Relaxed point defects in BaSrO2 (R-3m)

Each is one defect in a periodic cell, named by the atoms that it adds and removes. Nearby atoms may have rearranged, and its site needn't be the most stable one. Unless it was free, the lattice is the bulk crystal's, which may come from another functional.

One interstitial Cd atom (Ba12CdO24Sr12, charge +2), relaxed in r2SCAN:
49
Lattice="-7.5508 2.1797 -6.2068 -1.8877 -7.629 -6.2068 -9.4385 1.0899 6.2068" pbc="T T T"
Sr -9.428 -3.281 -9.295
O -9.44 -5.449 -7.899
O -5.657 -5.388 -7.833
O -11.368 -2.262 -7.828
O -7.496 -2.204 -7.829
Ba -15.08 -4.368 -6.199
Ba -11.336 -4.403 -6.233
Ba -7.568 -4.369 -6.201
Ba -9.424 -1.103 -6.239
Ba -3.764 -4.289 -6.106
Ba -13.259 -1.119 -6.131
Ba -5.595 -1.115 -6.107
O -7.595 -6.558 -4.574
O -3.745 -6.506 -4.598
O -16.988 -3.273 -4.57
O -9.477 -3.298 -4.574
O -11.284 0.025 -4.575
O -7.506 0.009 -4.601
O -5.721 -3.302 -4.509
O -13.197 -3.233 -4.545
Sr -11.274 -2.167 -3.215
Sr -13.178 1.128 -3.214
Sr -9.343 1.141 -3.237
Sr -5.725 -5.52 -3.113
Sr -9.429 -5.445 -3.086
Sr -15.116 -2.185 -3.082
Sr -7.644 -2.194 -3.116
Sr -5.67 1.101 -3.085
Sr -13.182 -5.025 -2.945
Sr -4.181 -2.41 -2.893
O -9.413 -1.092 -1.755
O -11.313 2.201 -1.757
O -13.249 -1.109 -1.74
O -1.909 -1.103 -1.68
O -7.581 -4.375 -1.641
O -11.294 -4.264 -1.622
O -5.758 -1.087 -1.619
O -15.005 2.162 -1.624
Ba -11.321 0.001 -0.569
Ba -11.298 -6.521 -0.032
Ba -9.437 -3.25 0.012
Ba -7.592 0.014 -0.027
Ba -3.778 0.021 -0.035
O -7.509 -2.181 1.658
O -11.326 -2.109 1.731
O -9.534 1.035 1.748
O -13.153 1.052 1.732
Cd -11.358 -0.021 2.341
Sr -9.051 -1.28 3.261

One interstitial Cd atom (Ba12CdO24Sr12), relaxed in r2SCAN:
49
Lattice="-7.5508 2.1797 -6.2068 -1.8877 -7.629 -6.2068 -9.4385 1.0899 6.2068" pbc="T T T"
Sr -9.437 -3.281 -9.309
O -9.485 -5.471 -7.9
O -5.69 -5.414 -7.856
O -7.546 -2.214 -7.866
O -11.364 -2.232 -7.846
Ba -9.437 -1.097 -6.254
Ba -15.081 -4.377 -6.175
Ba -11.338 -4.406 -6.21
Ba -7.602 -4.394 -6.204
Ba -18.802 -4.321 -6.2
Ba -13.253 -1.119 -6.154
Ba -3.787 -4.322 -6.12
Ba -5.643 -1.123 -6.145
O -3.778 -6.539 -4.576
O -11.317 0.009 -4.566
O -7.556 -0.007 -4.576
O -7.535 -6.556 -4.545
O -9.446 -3.258 -4.549
O -5.761 -3.328 -4.544
O -16.933 -3.237 -4.512
O -13.189 -3.218 -4.536
Sr -11.269 -2.151 -3.194
Sr -13.169 1.119 -3.185
Sr -9.374 1.123 -3.222
Sr -5.715 -5.524 -3.108
Sr -9.4 -5.432 -3.084
Sr -15.132 -2.187 -3.074
Sr -7.64 -2.189 -3.112
Sr -5.68 1.098 -3.095
Sr -4.198 -2.426 -2.971
Sr -13.157 -5.011 -2.934
O -7.527 -4.348 -1.673
O -13.252 -1.123 -1.748
O -9.407 -1.097 -1.744
O -11.313 2.202 -1.739
O -11.276 -4.254 -1.632
O -5.718 -1.108 -1.639
O -14.995 2.166 -1.639
O -1.808 -1.043 -1.424
Ba -11.34 -0.017 -0.511
Ba -9.435 -3.252 0.032
Ba -7.583 0.008 -0.02
Ba -3.779 0.006 -0.048
O -11.349 -2.396 1.605
O -13.466 1.184 1.598
O -7.49 -2.187 1.67
O -9.213 1.185 1.666
Cd -11.375 0.011 2.374
Sr -9.059 -1.24 3.24

One interstitial Cd atom (Ba12CdO24Sr12, charge +1, atomic moments summing to 0.5 μB), relaxed in r2SCAN:
49
Lattice="-7.5508 2.1797 -6.2068 -1.8877 -7.629 -6.2068 -9.4385 1.0899 6.2068" pbc="T T T"
Sr -9.432 -3.277 -9.301
O -9.439 -5.456 -7.928
O -5.669 -5.403 -7.845
O -11.361 -2.26 -7.848
O -7.513 -2.212 -7.849
Ba -15.089 -4.373 -6.19
Ba -11.328 -4.404 -6.234
Ba -7.574 -4.371 -6.199
Ba -9.42 -1.108 -6.24
Ba -3.77 -4.291 -6.112
Ba -13.265 -1.12 -6.138
Ba -5.604 -1.122 -6.113
O -7.577 -6.548 -4.559
O -3.757 -6.508 -4.588
O -9.462 -3.284 -4.558
O -11.289 0.024 -4.585
O -7.518 0.009 -4.588
O -16.966 -3.252 -4.546
O -5.73 -3.308 -4.498
O -13.199 -3.235 -4.542
Sr -11.277 -2.158 -3.21
Sr -13.173 1.125 -3.213
Sr -9.356 1.139 -3.226
Sr -5.724 -5.523 -3.108
Sr -9.428 -5.446 -3.089
Sr -15.117 -2.191 -3.08
Sr -7.641 -2.198 -3.11
Sr -5.664 1.099 -3.098
Sr -13.178 -5.014 -2.938
Sr -4.174 -2.411 -2.912
O -13.236 -1.109 -1.765
O -9.424 -1.093 -1.758
O -11.318 2.192 -1.754
O -7.592 -4.387 -1.65
O -11.292 -4.264 -1.639
O -5.749 -1.089 -1.637
O -1.893 -1.091 -1.65
O -15.001 2.152 -1.64
Ba -11.328 0 -0.532
Ba -11.282 -6.516 -0.026
Ba -9.441 -3.251 0.017
Ba -7.594 0.017 -0.027
Ba -3.784 0.021 -0.033
O -7.512 -2.185 1.668
O -11.338 -2.111 1.716
O -13.176 1.046 1.724
O -9.496 1.05 1.76
Cd -11.349 -0.004 2.364
Sr -9.052 -1.274 3.262
